Relaxed structures: Pm-3m Ni3Ge(110) on Ia-3 In2O3(110)

4 cells of Ni3Ge(110) on 1 of In2O3(110), with [1-1-2] along [1-1-1]; the film is strained by +1.9% and +1.9% in the plane and −1.1% along its normal. The learned potential PET-MAD placed the film on the substrate, for up to three pairs of terminations. DFT then relaxed up to 6 Å on each side of the interface, with the rest of the substrate held and the rest of the film rigid, and the same atoms of each slab alone.

The interface (20 Ge, 48 In, 60 Ni and 72 O atoms), relaxed in r2SCAN+rVV10:
200
Lattice="8.7904 0 0 -2.9301 8.2877 0 0 0 46.08" pbc="T T F"
O 0.902 1.306 6.796
O 0.32 7.02 6.788
O 5.418 1.057 6.896
In 4.798 3.086 7.012
O 6.845 3.385 7.042
O 3.664 4.838 6.966
In 7.545 1.299 7.096
In 1.691 5.518 7.062
O 5 7.516 7.086
In -1.684 7.495 7.234
In 4.213 0.156 8.412
O 0.865 4.147 8.377
O 3.604 2.319 8.533
In 1.469 2.082 8.711
O 6.551 5.867 8.664
In 4.423 6.233 8.652
O 2.29 6.598 8.808
In -1.246 4.022 8.96
O 2.134 0.012 9.063
O -0.659 1.901 9.094
In 1.678 5.042 10.297
O 5.002 0.757 10.352
O 3.889 4.952 10.372
O 5.015 7.529 10.357
In -1.663 6.976 10.522
In 4.196 2.835 10.56
O 6.278 3.258 10.624
O 1.969 2.919 10.687
O -0.416 5.165 10.673
In 7.112 1.171 10.784
O -0.69 8.175 11.986
O 1.973 6.181 12.05
In 4.199 6.355 12.069
O -0.429 2.224 12.246
In 4.395 0 12.31
In -1.465 4.144 12.31
O 6.29 6.064 12.373
O 6.55 0.113 12.633
In 1.661 1.933 12.55
O 3.887 2.107 12.569
O 6.29 3.129 13.941
O 3.887 5.387 13.944
In -1.269 7.113 13.863
O -0.429 5.049 14.004
In 7.522 1.314 14.104
In 1.661 5.458 14.104
O 1.973 3.35 14.204
O 0.853 0.757 14.268
In 4.199 3.247 14.345
O 0.853 7.533 14.264
O -2.24 6.439 15.639
O 3.783 8.286 15.575
In 7.129 4.283 15.658
O 3.62 1.735 15.835
In 1.465 2.072 15.898
In 4.395 6.216 15.898
O -0.69 2.408 15.962
In 1.661 8.149 16.139
O 5.007 4.146 16.222
O 2.24 5.992 16.158
In 7.522 0.897 17.452
O 2.077 3.387 17.529
O -0.853 4.899 17.533
O 0.957 0.794 17.593
In 4.199 2.83 17.693
In -1.662 6.974 17.693
O 0.429 7.383 17.792
O 5.431 1.015 17.856
In 1.269 5.319 17.933
O 4.903 7.044 17.852
O 7.833 2.037 19.227
In 1.269 2.211 19.246
O 5.17 4.031 19.164
O 2.501 6.368 19.423
In 4.395 0 19.487
In -1.465 4.144 19.487
O 3.36 1.92 19.551
In 4.592 6.077 19.728
O -1.973 6.25 19.747
O 0.69 4.257 19.81
In 4.592 2.969 21.041
O 0.957 1.243 21.122
O 0.429 7.272 21.118
O 5.431 0.905 21.182
In 7.522 1.314 21.281
In 1.661 5.458 21.281
O 6.713 3.389 21.441
O 3.783 4.901 21.445
O 4.903 7.494 21.381
In -1.661 7.391 21.522
In 4.177 0.139 22.836
O 3.616 2.288 22.797
O 0.87 4.13 22.764
O 6.571 5.88 23.011
In 4.397 6.22 23.047
In 1.464 2.053 23.074
O 2.219 6.565 23.153
O 8.106 1.833 23.31
In -1.252 4.009 23.301
O -0.862 8.282 23.415
In 1.644 5.017 24.636
O 3.836 4.947 24.699
O 4.993 7.496 24.66
O 4.872 0.772 24.777
In 4.234 2.877 24.824
O 6.331 3.223 24.902
In -1.668 6.976 24.89
In 7.059 1.115 25.025
O 2.023 2.862 25.031
O -0.424 5.138 25.066
In 4.164 6.264 26.377
O -0.752 8.226 26.391
O -0.494 2.041 26.473
O 1.962 6.1 26.471
O 6.222 5.949 26.565
In 7.344 4.043 26.67
In 1.408 8.206 26.707
O 6.487 0.004 26.78
In 1.578 2.015 26.885
O 4.372 2.814 26.956
Ni 3.686 1.88 28.416
Ni 8.019 1.911 28.41
Ni 4.995 3.899 28.364
Ni 2.122 5.966 28.39
Ni 6.448 6.015 28.435
Ni -0.779 8.06 28.379
Ni 0.66 3.964 28.513
Ni 3.654 8.125 28.602
Ni 7.234 3.964 29.532
Ge -0.083 6.03 29.508
Ge 5.834 8.101 29.539
Ni 1.438 1.881 29.593
Ge 5.833 1.886 29.607
Ge 2.854 3.969 29.564
Ni 4.308 5.986 29.625
Ni 1.404 8.072 29.607
Ni 7.987 1.84 30.8
Ni 3.611 1.87 30.838
Ni 5.071 3.932 30.819
Ni 2.092 5.988 30.795
Ni 6.537 6.024 30.808
Ni -0.811 8.068 30.79
Ni 0.638 3.929 30.893
Ni 3.598 8.059 30.906
Ge 1.405 1.867 32.025
Ni 2.865 3.944 32.04
Ge 7.257 3.94 32.01
Ni -0.069 6.016 32.038
Ge 4.331 6.003 32.039
Ge 1.396 8.083 32.032
Ni 5.802 8.079 32.049
Ni 5.799 1.867 32.064
Ni 3.591 1.864 33.282
Ni 8.007 1.882 33.257
Ni 5.062 3.941 33.277
Ni 0.675 3.95 33.305
Ni 2.141 6.024 33.258
Ni 6.526 5.998 33.268
Ni -0.792 8.087 33.261
Ni 3.604 8.085 33.31
Ni 1.399 1.864 34.495
Ge 5.794 1.864 34.495
Ge 2.864 3.936 34.495
Ni 7.259 3.936 34.495
Ge -0.066 6.008 34.495
Ni 4.329 6.008 34.495
Ni 1.399 8.08 34.495
Ge 5.794 8.08 34.495
Ni 3.596 1.863 35.731
Ni 7.993 1.866 35.732
Ni 0.666 3.935 35.731
Ni 5.062 3.938 35.732
Ni 2.132 6.01 35.732
Ni 6.526 6.007 35.731
Ni -0.798 8.082 35.732
Ni 3.596 8.079 35.731
Ge 1.401 1.865 36.923
Ni 5.795 1.865 36.916
Ni 2.864 3.937 36.916
Ge 7.261 3.937 36.923
Ni -0.066 6.009 36.916
Ge 4.331 6.009 36.923
Ge 1.401 8.081 36.923
Ni 5.795 8.081 36.916
Ni 7.98 1.848 38.229
Ni 3.608 1.881 38.228
Ni 5.05 3.92 38.229
Ni 0.678 3.953 38.228
Ni 2.12 5.992 38.229
Ni 6.538 6.025 38.228
Ni -0.81 8.063 38.229
Ni 3.608 8.097 38.228
Ni 1.4 1.865 39.267
Ge 5.795 1.865 39.308
Ge 2.864 3.937 39.308
Ni 7.26 3.937 39.267
Ge -0.066 6.009 39.308
Ni 4.33 6.009 39.267
Ni 1.4 8.081 39.267
Ge 5.795 8.081 39.308

The strained slab of Pm-3m Ni3Ge(110) alone (20 Ge and 60 Ni atoms), relaxed in r2SCAN+rVV10:
80
Lattice="8.7904 0 0 -2.9301 8.2877 0 0 0 24" pbc="T T F"
Ni 3.583 1.842 6.607
Ni 8.011 1.889 6.606
Ni 0.655 3.912 6.607
Ni 5.084 3.96 6.605
Ni 2.152 6.032 6.606
Ni 6.514 5.986 6.607
Ni -0.776 8.103 6.606
Ni 3.585 8.056 6.606
Ge 5.797 1.863 7.542
Ge 2.868 3.936 7.542
Ge -0.063 6.006 7.542
Ge 5.798 8.08 7.541
Ni 1.4 1.861 7.711
Ni 7.263 3.936 7.711
Ni 4.332 6.006 7.711
Ni 1.403 8.08 7.711
Ni 3.6 1.865 8.943
Ni 7.989 1.856 8.942
Ni 0.673 3.937 8.942
Ni 5.059 3.926 8.941
Ni 2.129 6 8.942
Ni 6.531 6.009 8.943
Ni -0.8 8.069 8.941
Ni 3.602 8.081 8.942
Ge 1.4 1.86 10.132
Ni 5.795 1.86 10.105
Ni 2.866 3.933 10.105
Ge 7.261 3.932 10.132
Ni -0.065 6.003 10.105
Ge 4.33 6.004 10.132
Ge 1.4 8.076 10.133
Ni 5.796 8.076 10.104
Ni 3.598 1.86 11.367
Ni 7.993 1.859 11.367
Ni 0.667 3.931 11.367
Ni 5.063 3.932 11.367
Ni 2.132 6.003 11.367
Ni 6.528 6.004 11.367
Ni -0.797 8.076 11.367
Ni 3.598 8.075 11.367
Ni 1.4 1.859 12.579
Ge 5.795 1.859 12.579
Ge 2.865 3.931 12.579
Ni 7.26 3.931 12.579
Ge -0.065 6.003 12.579
Ni 4.33 6.003 12.579
Ni 1.4 8.075 12.579
Ge 5.795 8.075 12.579
Ni 3.597 1.859 13.815
Ni 7.994 1.861 13.816
Ni 0.666 3.931 13.815
Ni 5.063 3.933 13.816
Ni 2.133 6.005 13.816
Ni 6.527 6.003 13.815
Ni -0.797 8.077 13.816
Ni 3.597 8.074 13.815
Ge 1.402 1.86 15.006
Ni 5.796 1.86 14.999
Ni 2.865 3.932 14.999
Ge 7.262 3.932 15.006
Ni -0.065 6.004 14.999
Ge 4.332 6.004 15.006
Ge 1.402 8.076 15.006
Ni 5.796 8.076 14.999
Ni 7.981 1.843 16.313
Ni 3.609 1.876 16.312
Ni 0.678 3.948 16.312
Ni 5.051 3.915 16.313
Ni 2.121 5.987 16.313
Ni 6.539 6.02 16.312
Ni -0.809 8.059 16.313
Ni 3.609 8.092 16.312
Ni 1.401 1.861 17.351
Ge 5.795 1.861 17.392
Ge 2.865 3.933 17.392
Ni 7.261 3.933 17.351
Ge -0.065 6.005 17.392
Ni 4.331 6.005 17.351
Ni 1.4 8.076 17.351
Ge 5.795 8.076 17.392

The interface (20 Ge, 48 In, 60 Ni and 72 O atoms), relaxed in r2SCAN+rVV10:
200
Lattice="8.7904 0 0 -2.9301 8.2877 0 0 0 46.08" pbc="T T F"
O 5.238 4.043 6.707
O 7.971 2.082 6.766
O 3.271 1.745 6.938
O 2.665 6.654 6.937
In 1.256 2.319 7.005
In -1.455 4.167 7.127
In 1.458 8.286 7.12
O 0.714 4.318 7.219
O -2.014 6.248 7.24
In 4.649 6.015 7.297
In 4.574 2.972 8.448
O 0.418 7.234 8.634
O 5.415 0.959 8.692
O 0.979 1.196 8.729
In 1.666 5.467 8.709
In 7.533 1.316 8.783
O 3.728 4.884 8.938
O 4.901 7.501 8.932
O 6.699 3.355 9.014
In -1.678 7.342 9.03
O 0.862 4.142 10.229
O 3.621 2.295 10.289
In 4.191 0.141 10.366
O 6.532 5.861 10.533
In 1.471 2.06 10.627
In 4.378 6.213 10.592
O 2.234 6.554 10.628
In -1.255 3.996 10.842
O 8.112 1.843 10.86
O -0.832 8.263 10.913
In 1.661 5.041 12.134
O 5.007 0.755 12.215
O 5.007 7.531 12.211
O 3.887 4.938 12.275
In 4.199 2.83 12.374
In -1.662 6.974 12.374
O 1.973 2.9 12.534
O 6.29 3.239 12.474
O -0.429 5.159 12.538
In 7.129 1.175 12.615
O -0.69 8.175 13.845
O 1.973 6.181 13.909
In 4.199 6.355 13.928
O -0.429 2.224 14.105
In 4.395 0 14.169
In -1.465 4.144 14.169
O 6.29 6.064 14.232
In 1.661 1.933 14.409
O 3.887 2.107 14.428
O 6.55 0.113 14.492
In -1.269 7.113 15.722
O 6.29 3.129 15.8
O 3.887 5.387 15.803
O -0.429 5.049 15.863
In 7.522 1.314 15.963
In 1.661 5.458 15.963
O 0.853 0.757 16.127
O 1.973 3.35 16.063
O 0.853 7.533 16.123
In 4.199 3.247 16.204
O 3.783 8.286 17.434
In 7.129 4.283 17.517
O -2.24 6.439 17.498
O 3.62 1.735 17.694
In 1.465 2.072 17.757
O -0.69 2.408 17.821
In 4.395 6.216 17.757
O 2.24 5.992 18.017
In 1.661 8.149 17.998
O 5.007 4.146 18.081
In 7.522 0.897 19.311
O 2.077 3.387 19.388
O -0.853 4.899 19.392
O 0.957 0.794 19.452
In 4.199 2.83 19.552
In -1.662 6.974 19.552
O 5.431 1.015 19.715
O 4.903 7.044 19.712
O 0.429 7.383 19.651
In 1.269 5.319 19.792
O 5.17 4.031 21.023
O 7.833 2.037 21.087
In 1.269 2.211 21.105
In 4.395 0 21.346
In -1.465 4.144 21.346
O 2.501 6.368 21.282
O 3.36 1.92 21.41
In 4.592 6.077 21.587
O -1.973 6.25 21.606
O 0.69 4.257 21.669
O 0.953 1.203 22.95
In 4.598 2.963 22.891
O 5.426 0.898 23.041
O 0.425 7.272 22.981
In 7.511 1.294 23.117
In 1.667 5.462 23.127
O 4.891 7.477 23.246
O 6.715 3.388 23.283
O 3.784 4.889 23.307
In -1.67 7.365 23.39
O 0.865 4.123 24.581
In 4.199 0.117 24.702
O 3.617 2.256 24.651
In 1.453 2.05 24.859
O 6.548 5.92 24.905
In 4.392 6.183 24.952
O 2.233 6.547 24.992
O 8.106 1.831 25.149
In -1.268 4.033 25.134
O 2.089 0.011 25.274
In 1.656 5.021 26.45
O 4.954 7.469 26.544
O 5.022 0.733 26.602
O 6.253 3.24 26.633
O 3.792 4.87 26.564
In 4.163 2.781 26.686
O -0.397 5.24 26.74
O 1.911 2.793 26.804
In -1.651 7.098 26.791
In 7.171 1.16 26.911
Ni 4.932 0.908 28.521
Ni 0.617 1.011 28.532
Ni 6.43 3.137 28.533
Ni 3.566 5.101 28.48
Ni 4.979 7.226 28.47
Ni 2.043 3.012 28.634
Ni -0.77 5.133 28.576
Ni 0.616 7.176 28.563
Ge -0.149 3.054 29.649
Ge 5.742 5.159 29.617
Ni -1.592 7.214 29.605
Ge 2.815 7.155 29.597
Ge 2.806 0.954 29.651
Ni 7.19 1.017 29.653
Ni 4.258 3.024 29.712
Ni 1.382 5.127 29.719
Ni 5.012 0.942 30.899
Ni 0.61 0.988 30.938
Ni 6.469 3.071 30.907
Ni -0.877 5.123 30.921
Ni 3.574 5.131 30.879
Ni 0.598 7.184 30.944
Ni 4.999 7.193 30.87
Ni 2.067 3.061 30.968
Ni 2.811 0.976 32.127
Ge 7.195 0.975 32.104
Ni -0.137 3.049 32.136
Ge 4.274 3.041 32.123
Ge 1.338 5.119 32.131
Ni 5.73 5.125 32.13
Ge -1.598 7.196 32.09
Ni 2.805 7.176 32.112
Ni 3.528 5.106 33.347
Ni 5 7.197 33.341
Ni 0.602 0.967 33.366
Ni 5.009 0.971 33.352
Ni 2.067 3.041 33.382
Ni 6.458 3.039 33.357
Ni -0.863 5.125 33.361
Ni 0.603 7.189 33.37
Ge 2.8 0.971 34.578
Ni 7.195 0.971 34.578
Ge -0.13 3.043 34.578
Ni 4.265 3.043 34.578
Ni 1.335 5.115 34.578
Ge 5.73 5.115 34.578
Ni -1.595 7.187 34.578
Ge 2.8 7.187 34.578
Ni 0.602 0.97 35.813
Ni 4.999 0.973 35.814
Ni 2.068 3.045 35.814
Ni 6.462 3.042 35.813
Ni -0.862 5.117 35.814
Ni 3.532 5.114 35.813
Ni 0.602 7.186 35.813
Ni 4.998 7.189 35.814
Ni 2.801 0.972 36.998
Ge 7.197 0.972 37.005
Ni -0.13 3.044 36.998
Ge 4.267 3.044 37.005
Ge 1.337 5.116 37.005
Ni 5.731 5.116 36.998
Ge -1.593 7.188 37.005
Ni 2.801 7.188 36.998
Ni 0.614 0.988 38.311
Ni 4.986 0.955 38.311
Ni 2.056 3.026 38.311
Ni 6.474 3.06 38.311
Ni -0.874 5.098 38.311
Ni 3.544 5.132 38.311
Ni 0.614 7.204 38.311
Ni 4.986 7.17 38.311
Ni 7.196 0.972 39.349
Ni 4.266 3.044 39.349
Ni 1.336 5.116 39.349
Ni -1.594 7.188 39.349
Ge 2.8 0.972 39.39
Ge -0.13 3.044 39.39
Ge 5.731 5.116 39.39
Ge 2.8 7.188 39.39

The interface (20 Ge, 48 In, 60 Ni and 72 O atoms), relaxed in r2SCAN+rVV10:
200
Lattice="8.7904 0 0 -2.9301 8.2877 0 0 0 46.08" pbc="T T F"
O 5.238 4.043 6.716
O 7.971 2.082 6.774
O 3.271 1.745 6.946
O 2.665 6.654 6.945
In 1.256 2.319 7.014
In -1.455 4.167 7.136
In 1.458 8.286 7.128
O 0.714 4.318 7.228
O -2.014 6.248 7.248
In 4.649 6.015 7.305
In 4.574 2.972 8.457
O 0.418 7.234 8.642
O 5.415 0.959 8.701
O 0.979 1.196 8.738
In 1.666 5.467 8.718
In 7.533 1.316 8.791
O 3.728 4.884 8.947
O 4.901 7.501 8.941
O 6.699 3.355 9.023
In -1.678 7.342 9.038
O 0.862 4.142 10.237
O 3.621 2.295 10.297
In 4.191 0.141 10.374
O 6.532 5.861 10.541
In 1.471 2.06 10.635
In 4.378 6.213 10.601
O 2.234 6.554 10.636
O 8.112 1.843 10.869
In -1.255 3.996 10.85
O -0.832 8.263 10.922
In 1.661 5.041 12.142
O 5.007 0.755 12.223
O 5.007 7.531 12.219
O 3.887 4.938 12.283
In 4.199 2.83 12.383
In -1.662 6.974 12.383
O 1.973 2.9 12.543
O 6.29 3.239 12.483
O -0.429 5.159 12.546
In 7.129 1.175 12.623
O 1.973 6.181 13.918
In 4.199 6.355 13.936
O -0.69 8.175 13.854
O -0.429 2.224 14.113
In 4.395 0 14.177
In -1.465 4.144 14.177
O 6.29 6.064 14.241
In 1.661 1.933 14.418
O 3.887 2.107 14.437
O 6.55 0.113 14.501
In -1.269 7.113 15.731
O 6.29 3.129 15.808
O 3.887 5.387 15.812
O -0.429 5.049 15.872
In 7.522 1.314 15.971
In 1.661 5.458 15.971
O 0.853 0.757 16.135
O 1.973 3.35 16.071
O 0.853 7.533 16.131
In 4.199 3.247 16.212
O 3.783 8.286 17.442
In 7.129 4.283 17.525
O -2.24 6.439 17.506
O 3.62 1.735 17.702
In 1.465 2.072 17.766
O -0.69 2.408 17.83
In 4.395 6.216 17.766
O 2.24 5.992 18.025
In 1.661 8.149 18.006
O 5.007 4.146 18.089
In 7.522 0.897 19.32
O 2.077 3.387 19.397
O -0.853 4.899 19.4
O 0.957 0.794 19.46
In 4.199 2.83 19.56
In -1.662 6.974 19.56
O 5.431 1.015 19.724
O 4.903 7.044 19.72
O 0.429 7.383 19.66
In 1.269 5.319 19.801
O 5.17 4.031 21.031
O 7.833 2.037 21.095
In 1.269 2.211 21.114
O 2.501 6.368 21.291
In 4.395 0 21.355
O 3.36 1.92 21.418
In -1.465 4.144 21.355
In 4.592 6.077 21.595
O -1.973 6.25 21.614
O 0.69 4.257 21.678
In 4.596 2.968 22.895
O 5.432 0.907 23.043
O 0.963 1.221 22.96
O 0.428 7.283 22.991
In 7.517 1.293 23.123
In 1.663 5.47 23.155
O 6.718 3.384 23.282
O 3.779 4.893 23.305
O 4.895 7.481 23.262
In -1.663 7.383 23.396
In 4.212 0.144 24.702
O 3.637 2.262 24.672
O 0.853 4.197 24.66
In 1.477 2.115 24.848
O 6.572 5.964 24.924
In 4.406 6.177 24.957
O 2.24 6.59 25.009
O -0.637 1.801 25.147
In -1.283 4.042 25.114
O 2.104 0.053 25.274
O 3.771 4.861 26.487
O 6.267 3.169 26.568
In 1.641 5.193 26.592
O 5.046 0.722 26.657
In 4.207 2.843 26.705
O 4.943 7.399 26.677
O 1.909 2.858 26.809
O -0.541 5.133 26.843
In -1.573 7.176 26.825
In 7.292 1.234 26.96
Ge 4.693 0.448 28.502
Ni 3.442 4.898 28.537
Ge 4.719 6.852 28.537
Ge 1.75 2.53 28.594
Ni 6.3 2.92 28.608
Ge -0.992 4.7 28.62
Ni 0.463 6.784 28.641
Ni 0.372 0.59 28.715
Ni 4.002 2.608 29.496
Ni -1.807 6.77 29.542
Ni 6.894 0.654 29.577
Ni 1.208 4.697 29.626
Ni 2.598 0.576 29.686
Ni -0.303 2.7 29.717
Ni 2.622 6.874 29.706
Ni 5.548 4.86 29.753
Ge 6.239 2.72 30.927
Ge 3.369 4.76 30.906
Ni 4.793 0.649 30.955
Ge 0.415 0.65 31.043
Ni 1.901 2.688 30.98
Ni -1.011 4.8 30.986
Ge 0.433 6.845 31.004
Ni 4.83 6.929 30.959
Ni 6.991 0.677 32.144
Ni 4.097 2.732 32.125
Ni -1.766 6.867 32.128
Ni 2.63 0.642 32.184
Ni -0.319 2.724 32.188
Ni 1.185 4.778 32.157
Ni 5.557 4.813 32.188
Ni 2.635 6.856 32.173
Ni 0.411 0.634 33.413
Ge 4.818 0.647 33.406
Ge 1.893 2.717 33.412
Ni 6.271 2.724 33.388
Ge -1.043 4.786 33.414
Ni 3.359 4.78 33.385
Ni 0.423 6.846 33.402
Ge 4.81 6.86 33.404
Ni 2.617 0.641 34.625
Ni 7.012 0.641 34.625
Ni -0.313 2.713 34.625
Ni 4.082 2.713 34.625
Ni 1.152 4.785 34.625
Ni 5.547 4.785 34.625
Ni -1.778 6.857 34.625
Ni 2.617 6.857 34.625
Ge 0.421 0.642 35.845
Ge 6.282 2.714 35.845
Ge 3.351 4.786 35.845
Ge 0.421 6.857 35.845
Ni 4.815 0.642 35.874
Ni 1.885 2.714 35.874
Ni -1.045 4.786 35.874
Ni 4.815 6.858 35.874
Ni 2.621 0.646 37.038
Ni 7.012 0.639 37.04
Ni -0.309 2.717 37.038
Ni 4.082 2.711 37.04
Ni 1.151 4.783 37.04
Ni 5.551 4.789 37.038
Ni -1.779 6.854 37.04
Ni 2.621 6.861 37.038
Ni 0.423 0.643 38.276
Ni 6.283 2.715 38.276
Ni 3.353 4.787 38.276
Ni 0.423 6.859 38.276
Ge 4.819 0.644 38.41
Ge 1.889 2.716 38.41
Ge -1.041 4.788 38.41
Ge 4.819 6.86 38.41
Ni 2.615 0.635 39.377
Ni 7.026 0.657 39.378
Ni -0.316 2.707 39.377
Ni 4.095 2.729 39.378
Ni 1.165 4.801 39.378
Ni 5.545 4.779 39.377
Ni -1.765 6.873 39.378
Ni 2.615 6.851 39.377

The strained slab of Pm-3m Ni3Ge(110) alone (20 Ge and 60 Ni atoms), relaxed in r2SCAN+rVV10:
80
Lattice="8.7904 0 0 -2.9301 8.2877 0 0 0 24" pbc="T T F"
Ni 0.423 0.649 6.62
Ge 4.818 0.649 6.613
Ge 1.888 2.721 6.613
Ni 6.283 2.721 6.62
Ge -1.042 4.793 6.613
Ni 3.353 4.793 6.62
Ni 0.423 6.865 6.62
Ge 4.819 6.865 6.613
Ni 7.005 0.634 7.675
Ni 2.631 0.664 7.675
Ni -0.299 2.736 7.675
Ni 4.075 2.706 7.675
Ni 1.145 4.777 7.675
Ni 5.561 4.808 7.675
Ni -1.785 6.849 7.675
Ni 2.631 6.88 7.675
Ge 0.424 0.649 8.978
Ni 4.818 0.649 8.996
Ni 1.888 2.721 8.996
Ge 6.284 2.721 8.978
Ni -1.042 4.793 8.996
Ge 3.354 4.793 8.978
Ge 0.424 6.865 8.978
Ni 4.818 6.865 8.996
Ni 2.619 0.647 10.175
Ni 7.017 0.651 10.175
Ni -0.311 2.719 10.175
Ni 4.087 2.723 10.175
Ni 1.157 4.795 10.175
Ni 5.55 4.791 10.175
Ni -1.773 6.867 10.175
Ni 2.619 6.863 10.175
Ni 0.423 0.648 11.408
Ge 4.819 0.649 11.441
Ge 1.888 2.72 11.441
Ni 6.283 2.72 11.408
Ge -1.042 4.792 11.441
Ni 3.353 4.792 11.408
Ni 0.423 6.864 11.408
Ge 4.819 6.864 11.441
Ni 2.62 0.648 12.636
Ni 7.015 0.648 12.636
Ni -0.31 2.72 12.636
Ni 4.085 2.72 12.636
Ni 1.155 4.792 12.636
Ni 5.55 4.792 12.636
Ni -1.775 6.864 12.636
Ni 2.62 6.864 12.636
Ge 0.424 0.649 13.856
Ni 4.818 0.649 13.885
Ni 1.888 2.721 13.885
Ge 6.284 2.72 13.856
Ni -1.042 4.793 13.885
Ge 3.354 4.792 13.856
Ge 0.424 6.864 13.856
Ni 4.818 6.864 13.885
Ni 2.624 0.652 15.05
Ni -0.306 2.724 15.05
Ni 5.554 4.796 15.05
Ni 2.624 6.868 15.05
Ni 7.015 0.645 15.051
Ni 4.084 2.717 15.051
Ni 1.154 4.789 15.051
Ni -1.776 6.861 15.051
Ni 0.426 0.65 16.288
Ni 6.286 2.722 16.288
Ni 3.356 4.794 16.288
Ni 0.426 6.866 16.288
Ge 4.822 0.651 16.421
Ge 1.892 2.723 16.421
Ge -1.038 4.795 16.421
Ge 4.822 6.867 16.421
Ni 2.617 0.642 17.389
Ni 7.028 0.664 17.39
Ni -0.313 2.714 17.389
Ni 4.098 2.736 17.39
Ni 1.168 4.808 17.39
Ni 5.548 4.786 17.389
Ni -1.762 6.88 17.39
Ni 2.617 6.858 17.389
